Relaxed structures: amorphous Zr53Si47 oxide

A learned potential made each cell by melting and quenching, and DFT then relaxed it at 0 K.

A cell of the glass, with its volume free (O68Si16Zr18), relaxed in r2SCAN+rVV10:
102
Lattice="11.0577 0 0 0 11.0577 0 0 0 11.0577" pbc="T T T"
O 2.126 0.135 0.122
O 10.967 7.75 0.245
O 10.996 4.864 0.431
O 4.809 8.093 0.467
O 7.188 0.189 0.596
Zr 6.641 9.227 0.649
Si 0.662 0.422 0.708
O 0.152 1.936 0.762
Si 5.244 2.684 0.764
Zr 9.377 6.338 0.848
O 4.552 4.115 0.983
O 3.004 6.151 1.232
O 2.439 8.692 1.285
O 6.724 2.615 1.415
O 4.307 1.52 1.478
Si 3.648 7.594 1.466
O 2.048 3.734 1.807
Si 3.326 4.687 1.868
O 7.95 7.614 1.909
Zr 0.152 3.52 2.04
O 8.854 4.674 1.957
Zr 0.58 8.536 2.302
O 0.643 10.861 2.283
Zr 7.381 1.031 2.5
O 9.187 0.474 2.727
O 10.826 6.78 2.75
O 7.08 9.832 2.69
O 9.797 9.162 2.822
Si 4.008 1.064 2.979
O 4.167 7.839 2.989
O 3.946 10.506 3.035
Si 8.262 8.741 3.099
Si 7.937 4.343 3.29
Si 10.638 0.409 3.433
O 6.382 4.676 3.389
O 3.713 4.893 3.414
O 10.912 2.008 3.557
O 5.46 1.579 3.7
O 8.251 2.759 3.687
O 2.834 1.75 3.786
Si 3.503 9.115 3.768
O 0.095 4.363 3.893
O 1.902 8.904 3.914
O 8.757 5.04 4.538
O 8.127 8.435 4.705
Zr 5.006 4.974 4.838
Zr 10.626 6.143 4.75
O 10.831 10.804 4.886
Zr 9.906 3.209 5.104
O 4.44 9.069 5.138
O 7.167 0.759 5.299
Si 5.861 1.69 5.302
O 1.406 6.265 5.31
O 6.122 6.68 5.262
O 10.528 8.158 5.665
Zr 2.57 1.988 5.764
O 6.177 3.252 5.823
O 3.827 6.618 5.816
Si 5.076 7.686 5.924
O 0.625 2.467 5.989
O 4.602 1.111 6.114
O 3.557 3.741 6.054
Si 8.959 8.352 6.12
O 2.373 10.958 6.142
Zr 0.731 9.826 6.438
O 10.356 4.844 6.464
Si 2.329 6.781 6.493
O 9.354 2.043 6.776
O 2.098 8.343 6.847
O 8.864 9.701 7.034
Zr 8.046 0.515 7.118
O 8.639 7.091 7.057
Zr 4.314 10.237 7.111
O 5.207 8.382 7.344
Si 6.505 3.564 7.509
O 7.802 4.465 7.622
O 2.408 5.766 7.734
Zr 0.142 2.049 7.893
O 2.195 2.312 7.917
O 6.166 10.805 7.898
O 11.054 0.047 7.966
O 6.812 2.087 8.027
O 5.228 4.299 8.121
Zr 9.322 5.555 8.123
Zr 3.24 4.068 8.216
O 10.846 8.505 8.704
O 3.27 10.455 8.681
O 8.466 0.48 9.145
O 10.674 3.698 9.072
O 0.332 6.111 9.275
Zr 9.574 9.873 9.507
Zr 6.423 0.727 9.729
Si 0.651 7.651 9.798
O 2.173 8.107 9.83
O 2.125 4.202 9.945
Si 0.596 4.64 10.008
O 8.816 5.984 10.107
O 5.278 2.272 10.261
O 8.064 8.912 10.401
Zr 3.265 9.703 10.493
O 5.265 10.269 10.491
O 10.656 10.545 10.975

A cell of the glass, with its volume free (O68Si16Zr18), relaxed in r2SCAN+rVV10:
102
Lattice="10.9672 0 0 0 10.9672 0 0 0 10.9672" pbc="T T T"
O 5.165 0.037 0.131
O 7.598 8.477 0.261
Zr 1.243 8.711 0.273
O 9.009 5.883 0.373
Zr 3.898 5.905 0.564
Zr 7.137 4.873 0.85
O 4.988 7.88 1.116
Zr 9.299 7.775 1.223
O 10.471 9.776 1.285
Zr 6.332 1.039 1.386
Si 0.484 2.335 1.433
O 0.274 3.99 1.391
O 10.146 1.443 1.681
O 0.283 7.315 1.784
O 8.047 10.687 1.783
O 5.196 2.516 1.98
O 2.502 8.843 2.018
O 5.352 5.162 2.063
O 2.858 6.171 2.098
Si 9.649 10.921 2.089
O 7.817 3.624 2.196
O 7.634 6.524 2.152
O 1.663 1.935 2.431
O 5.49 10.431 2.765
Si 4.977 3.809 2.928
Zr 4.311 8.767 2.941
O 3.425 3.785 3.37
Zr 1.547 7.162 3.376
O 8.736 8.38 3.425
O 7.222 1.406 3.499
Si 7.524 7.233 3.608
Si 2.554 2.449 3.681
Si 7.474 3 3.674
O 9.583 10.79 3.725
O 6.252 8.237 3.779
Zr 7.292 10.279 3.764
O 3.575 1.217 3.951
O 6.074 3.704 4.139
O 0.701 8.722 4.329
O 3.415 7.496 4.532
O 8.685 3.285 4.69
O 7.791 6.245 4.814
O 3.76 9.73 4.816
O 0.987 5.975 4.905
O 1.622 2.735 4.954
Si 4.013 0.302 5.182
Zr 10.07 9.329 5.17
O 5.54 0.435 5.741
O 7.904 9.922 5.653
Si 3.56 8.323 6.003
Si 9.331 3.401 6.15
O 4.158 3.027 6.315
O 10.044 4.909 6.258
O 10.343 2.171 6.367
Si 0.534 5.665 6.387
O 9.53 7.821 6.43
O 3.116 0.72 6.511
O 5.073 8.575 6.692
Zr 2.303 2.764 6.812
Zr 8.097 6.105 6.777
O 2.363 9.111 6.829
O 10.6 10.488 6.843
O 6.23 5.451 7.028
O 1.518 4.616 7.229
O 3.39 6.936 7.162
O 8.263 3.606 7.322
Zr 6.895 9.756 7.34
Si 10.56 1.018 7.514
Zr 5.043 1.63 7.463
O 0.617 6.83 7.563
O 7.148 7.693 7.676
O 6.87 0.792 7.983
O 1.147 1.295 7.974
Zr 5.341 6.82 7.981
Zr 2.191 10.462 8.195
Zr 10.02 8.428 8.456
O 8.503 9.621 8.527
O 4.347 10.835 8.507
O 5.893 3.114 8.649
O 9.141 6.332 8.65
O 9.581 1.331 8.728
Zr 2.198 6.144 8.671
O 3.478 2.615 8.806
O 4.087 5.229 8.814
Zr 7.85 2.276 9.048
O 0.699 9.495 9.181
Si 4.55 3.73 9.354
O 10.807 4.639 9.729
O 5.38 8.81 9.664
Si 9.316 5.301 9.858
O 8.118 4.195 9.97
Si 4.448 10.163 9.994
O 2.865 9.929 10.24
O 6.042 6.43 10.335
O 2.532 7.287 10.312
O 10.424 7.834 10.436
O 2.248 4.772 10.492
O 0.984 2.344 10.812
Si 0.881 3.995 10.812
O 7.35 1.852 10.891
O 4.938 4.089 10.876
Si 6.138 7.965 10.912

A cell of the glass, with its volume free (O68Si16Zr18), relaxed in r2SCAN+rVV10:
102
Lattice="11.2506 0 0 0 11.2506 0 0 0 11.2506" pbc="T T T"
O 1.189 8.835 0.024
Si 8.671 10.063 0.029
O 2.096 5.837 0.296
O 9.548 2.912 0.427
Zr 10.72 7.926 0.397
Zr 6.014 3.419 0.528
O 4.8 5.48 0.559
Si 2.582 9.128 0.782
O 9.965 10.037 1.054
O 7.574 9.615 1.203
O 4.242 2.83 1.32
O 1.26 3.565 1.309
O 2.681 10.648 1.377
O 7.229 2.293 1.541
Si 1.381 5.226 1.599
O 9.085 7.31 1.574
O 11.239 6.033 1.669
O 6.409 7.398 1.673
Si 8.794 2.607 1.821
Si 5.446 6.128 1.904
Si 7.769 8.168 1.97
O 2.642 8.139 2.07
O 6.4 4.867 2.409
O 9.515 1.362 2.547
Zr 2.921 3.04 2.66
O 8.839 3.992 2.688
O 2.284 5.062 2.938
O 0.178 8.241 2.914
Zr 9.023 10.748 2.988
Si 2.877 11.043 2.953
O 4.476 6.51 3.087
O 2.282 1.267 3.227
O 4.477 11.103 3.269
Si 1.737 8.405 3.392
Si 7.623 4.663 3.513
Zr 10.252 6.554 3.539
O 8.171 8.638 3.496
O 7.185 0.046 3.561
O 2.066 9.946 3.851
O 8.179 6.1 4.074
O 4.119 3.695 4.203
O 10.859 4.835 4.168
Si 5.787 10.82 4.179
O 2.221 7.376 4.549
O 7.044 3.619 4.579
O 5.81 9.292 4.647
O 10.071 10.438 4.593
Zr 3.616 5.76 4.7
Zr 7.02 7.818 5.183
O 5.776 6.211 5.377
O 10.953 7.338 5.384
O 5.574 0.626 5.503
Zr 5.479 2.934 5.491
O 1.814 5.034 5.767
Zr 11.123 4.163 6.027
Zr 10.4 9.239 6.091
O 9.143 3.803 6.339
O 8.607 8.346 6.492
O 3.606 10.456 6.472
Zr 1.496 6.847 6.611
O 3.55 6.757 6.623
O 3.912 1.984 6.729
O 0.284 2.375 6.689
Si 4.527 0.47 6.808
O 4.833 4.298 6.807
O 1.336 8.954 6.887
O 6.171 8.1 7.058
O 6.813 2.58 7.31
Zr 5.33 6.308 7.435
O 11.081 5.732 7.503
Si 2.418 10.012 7.534
Si 8.356 3.176 7.56
O 10.336 10.451 7.619
O 7.567 10.587 7.824
O 1.709 0.12 7.948
Zr 11.146 0.953 8.044
O 5.194 0.648 8.284
O 9.03 1.837 8.251
Zr 7.613 8.709 8.441
Zr 4.729 2.91 8.51
O 8.237 4.276 8.732
O 1.863 6.239 8.807
O 3.263 9.374 8.751
Zr 7.26 0.853 8.937
O 7.272 6.656 8.869
O 5.608 4.822 9.104
Si 0.31 5.747 9.084
O 4.435 7.132 9.224
O 5.953 9.247 9.545
O 3.289 3.68 9.6
O 0.215 4.235 9.623
Si 7.202 5.199 9.551
Si 4.441 8.727 9.645
O 0.205 1.253 9.993
O 6.03 2.345 10.04
O 10.762 6.764 10.035
Zr 3.455 5.578 10.176
O 8.967 8.844 10.241
O 8.168 0.157 10.588
Zr 0.084 2.864 10.988
O 7.315 4.874 11.097
O 3.895 8.77 11.168

A cell of the glass, with its volume free (O68Si16Zr18), relaxed in r2SCAN+rVV10:
102
Lattice="11.1811 0 0 0 11.1811 0 0 0 11.1811" pbc="T T T"
O 0.333 1.924 0.133
O 0.546 7.34 0.39
O 7.268 2.349 0.572
Zr 1.91 5.923 0.58
O 10.278 9.434 0.763
O 9.235 0.687 1.11
O 5.704 6.144 1.241
O 2.876 1.898 1.284
Si 3.425 3.419 1.278
Zr 9.238 5.161 1.31
Si 1.264 1.606 1.379
O 0.159 4.943 1.44
O 5.009 3.704 1.502
Si 11.016 8.245 1.484
O 1.005 11.151 1.488
Si 8.398 1.931 1.609
O 2.913 6.849 1.888
O 9.317 3.249 1.991
O 4.078 9.275 1.982
O 2.551 4.319 2.326
O 9.984 7.159 2.296
Si 5.868 4.837 2.413
O 7.535 5.037 2.505
Zr 4.729 7.453 2.478
O 0.764 8.845 2.682
O 4.852 0.512 2.837
O 0.792 2.235 2.826
O 6.531 8.24 3.034
Si 0.99 10.416 2.993
Si 3.989 10.367 3.129
O 7.889 1.593 3.166
Zr 0.783 4.116 3.238
O 2.459 10.757 3.547
O 5.064 5.621 3.624
O 6.196 3.464 3.721
O 9.93 5.046 3.727
Si 9.99 6.692 3.901
O 8.749 9.606 3.877
O 11.041 11.078 3.912
Si 7.635 8.479 4.134
Zr 5.897 1.393 4.24
Zr 8.242 3.787 4.191
O 8.516 7.087 4.37
Zr 9.183 0.293 4.472
O 4.57 9.644 4.521
O 0.184 7.005 4.664
O 3.674 3.216 4.866
O 7.053 0.016 5.033
O 1.172 4.669 5.179
O 9.225 2.432 5.303
Zr 5.245 4.24 5.516
O 4.221 0.81 5.555
O 2.695 6.87 5.593
O 7.485 4.875 5.673
Si 1.196 6.208 5.729
O 7.029 8.514 5.679
Si 4.192 10.36 5.946
O 6.386 2.416 6.084
O 5.248 6.212 6.245
Zr 2.756 2.187 6.401
O 2.757 9.83 6.366
O 9.151 0.085 6.485
O 0.979 1.201 6.762
Si 3.766 6.598 6.815
Zr 7.501 6.725 6.751
O 9.458 7.037 6.767
Zr 7.418 10.212 6.928
O 5.35 10.364 7.104
O 0.669 6.458 7.25
Zr 8.575 2.065 7.276
O 4.377 3.189 7.308
O 0.199 9.039 7.367
O 3.183 5.279 7.517
Si 10.71 7.583 7.648
O 3.346 0.783 7.905
Zr 5.278 1.389 7.886
O 3.944 7.762 7.892
Zr 1.685 10.243 7.969
O 7.214 0.691 8.121
O 7.922 8.733 8.164
Si 0.603 1.839 8.263
O 10.262 2.374 8.286
O 1.81 2.964 8.356
O 7.566 3.259 8.523
O 7.013 6.308 8.55
Zr 3.604 4.139 9.108
O 0.672 0.468 9.192
O 10.135 7.682 9.178
O 2.485 9.158 9.444
Si 3.48 7.868 9.47
Si 8.886 8.71 9.522
O 5.004 2.406 9.633
O 9.37 10.257 9.657
O 5.282 4.974 9.896
O 2.761 6.461 9.945
Zr 6.675 3.496 10.216
O 4.866 7.981 10.315
Zr 6.459 6.765 10.418
O 7.99 8.04 10.699
O 7.976 5.085 10.994
Zr 10.559 11.172 10.999
O 2.872 4.058 11.054

A cell of the glass, with its volume free (O68Si16Zr18), relaxed in r2SCAN+rVV10:
102
Lattice="11.3012 0 0 0 11.3012 0 0 0 11.3012" pbc="T T T"
O 8.644 8.504 0.059
O 8.804 0.206 0.292
O 10.974 1.627 0.411
Zr 8.771 4.228 0.435
O 10.921 4.269 0.416
O 11.24 10.337 0.406
Si 9.221 7.073 0.535
O 3.777 7.312 0.578
Si 0.557 2.93 0.67
Zr 1.845 7.435 0.694
Si 5.302 6.818 0.836
O 6.496 10.695 1.082
O 8.164 6.024 1.177
O 7.416 2.997 1.259
O 10.623 6.982 1.399
Si 4.292 0.922 1.547
O 5.39 5.35 1.567
O 1.786 5.722 1.697
Zr 7.607 0.986 1.83
O 5.929 8.007 1.768
O 1.338 8.814 2.003
Si 0.323 10.085 2.029
O 4.024 10.717 2.145
O 0.88 3.163 2.225
O 5.618 1.654 2.25
O 3.166 1.795 2.318
Zr 0.039 5.246 2.325
O 9.524 4.092 2.476
O 1.167 11.3 2.648
Zr 5.822 3.789 2.69
Zr 5.725 9.666 2.862
O 10.246 9.968 2.867
O 8.898 1.628 3.263
O 7.344 10.836 3.443
Zr 2.48 3.153 3.624
Si 8.861 3.197 3.674
O 7.338 3.709 3.932
Zr 2.678 11.28 3.944
O 4.28 4.022 4.01
O 1.002 4.502 4.185
O 8.71 8.054 4.375
Zr 9.028 10.293 4.443
O 10.597 6.07 4.526
O 4.615 10.767 4.551
O 6.145 8.766 4.698
O 2.334 1.701 4.872
O 9.805 3.546 4.953
Si 11.03 4.559 5.156
Si 9.943 7.419 5.178
O 1.917 9.939 5.216
O 10.963 8.643 5.479
O 6.167 6.006 5.572
O 9.666 0.2 5.8
Zr 7.172 7.599 6.061
Zr 5.801 10.386 6.097
Si 0.89 9.41 6.308
O 6.673 0.825 6.367
Zr 4.749 4.927 6.396
O 8.022 9.656 6.35
O 9.214 6.876 6.524
O 5.281 3.049 6.621
O 0.284 4.283 6.603
O 2.973 5.79 6.733
O 5.793 8.581 7.287
O 0.256 10.54 7.298
Si 6.296 2.041 7.365
O 1.456 8.44 7.48
O 7.709 2.806 7.712
Zr 9.369 10.709 7.656
O 4.434 10.541 7.776
Si 11.129 4.542 8.111
O 9.499 4.577 8.215
O 5.313 5.461 8.268
O 0.179 6.113 8.334
Zr 2.345 6.713 8.366
O 7.502 6.912 8.437
Si 4.853 9.112 8.533
Zr 9.57 7.003 8.624
O 9.999 8.884 8.563
O 5.683 1.503 8.745
O 3.013 2.504 8.823
O 3.772 7.99 8.826
Si 8.354 3.606 8.923
O 0.545 3.466 9.028
O 7.935 10.817 9.025
Zr 0.785 9.75 9.242
Zr 3.909 0.81 9.339
Si 6.446 5.959 9.279
O 10.586 0.041 9.503
Si 2.088 3.547 9.618
O 2.516 5.1 9.6
O 2.348 10.793 9.553
O 7.341 4.63 9.748
O 5.608 9.526 9.894
O 1.231 7.937 10.138
O 9.021 2.875 10.163
O 9.551 6.216 10.457
O 5.997 6.678 10.65
Zr 7.392 9.95 10.702
Si 10.355 0.292 11.081
O 1.924 2.97 11.131
O 4.307 1.032 11.266

A cell of the glass, with its volume free (O68Si16Zr18), relaxed in r2SCAN+rVV10:
102
Lattice="11.1493 0 0 0 11.1493 0 0 0 11.1493" pbc="T T T"
O 8.639 0.695 0.023
Zr 6.736 4.927 0.086
Si 7.823 8.027 0.161
Si 0.126 4.219 0.293
O 6.357 8.703 0.35
Zr 3.302 2.992 0.352
Si 1.612 7.884 0.357
O 7.88 6.459 0.509
O 0.018 0.127 0.811
O 10.796 2.712 0.878
O 7.929 3.357 0.874
Si 5.794 10.145 0.908
O 8.894 8.857 0.987
O 2.094 1.681 1.221
O 2.97 7.633 1.217
O 0.34 7.8 1.38
Si 0.567 1.499 1.549
O 0.323 5.181 1.555
Zr 8.925 10.712 1.584
O 4.414 9.847 1.691
O 6.925 10.741 1.931
O 6.091 5.016 1.99
O 4.273 3.092 2.099
Si -0.001 6.578 2.349
Si 3.684 8.566 2.341
Si 8.093 3.08 2.449
O 8.721 1.601 2.655
Si 5.378 3.898 2.917
O 9.621 6.596 2.877
O 0.331 1.408 3.134
O 4.752 7.648 3.116
O 6.646 2.836 3.252
O 8.942 4.124 3.316
O 2.529 9.199 3.326
O 9.829 10.532 3.473
O 0.95 6.605 3.659
Si 9.058 5.596 4.035
Si 10.872 0.366 4.213
O 4.843 4.763 4.183
Zr 7.886 1.008 4.456
Zr 5.702 6.692 4.53
O 3.753 0.095 4.56
O 7.629 6.071 4.57
Si 2.563 10.168 4.608
O 1.626 4.346 4.823
Si 0.74 5.702 5
O 7.22 10.47 5.03
O 1.035 10.826 4.95
O 9.831 1.178 5.245
O 10.26 5.486 5.165
O 4.048 2.789 5.55
O 5.931 8.38 5.635
O 6.827 1.918 5.837
Zr 3.354 4.58 5.781
O 4.276 6.476 5.98
O 2.734 9.362 6.018
Zr 4.698 1.073 6.058
O 1.468 6.399 6.261
Si 6.804 9.571 6.345
O 0.872 1.795 7.088
O 9.016 3.497 7.089
O 8.163 9.211 7.134
O 5.555 10.388 7.077
Zr 4.207 8.377 7.197
O 3.176 0.786 7.35
Zr 10.008 1.578 7.383
O 10.535 10.737 7.408
O 5.643 4.473 7.463
Zr 1.539 10.6 7.491
Zr 6.998 2.967 7.67
O 7.955 6.149 7.835
O 2.958 4.174 7.856
O 0.828 8.72 7.959
O 5.519 1.672 8.116
O 5.937 8.055 8.121
O 0.451 4.662 8.228
Zr 1.222 6.662 8.297
Zr 9.86 8.954 8.289
Zr 9.56 4.989 8.43
O 3.365 6.909 8.407
O 10.316 6.916 8.362
O 8.318 1.476 8.563
Zr 1.563 2.808 8.625
O 3.388 9.732 8.554
Si 7.084 7.142 8.721
Zr 4.479 5.246 8.813
Zr 4.39 0.295 9.089
O 10.686 2.362 9.205
O 1.248 0.264 9.426
O 7.697 3.88 9.504
O 6.142 6.221 9.718
O 8.112 8.08 9.655
O 3.29 1.957 9.8
O 10.35 9.78 10.022
Zr 8.982 2.377 10.341
O 1.421 6.819 10.33
O 10.033 4.574 10.476
O 4.73 4.299 10.619
Si 0.544 10.488 10.561
O 1.582 3.897 10.731
O 5.403 11.099 10.794
O 1.662 9.432 11.035
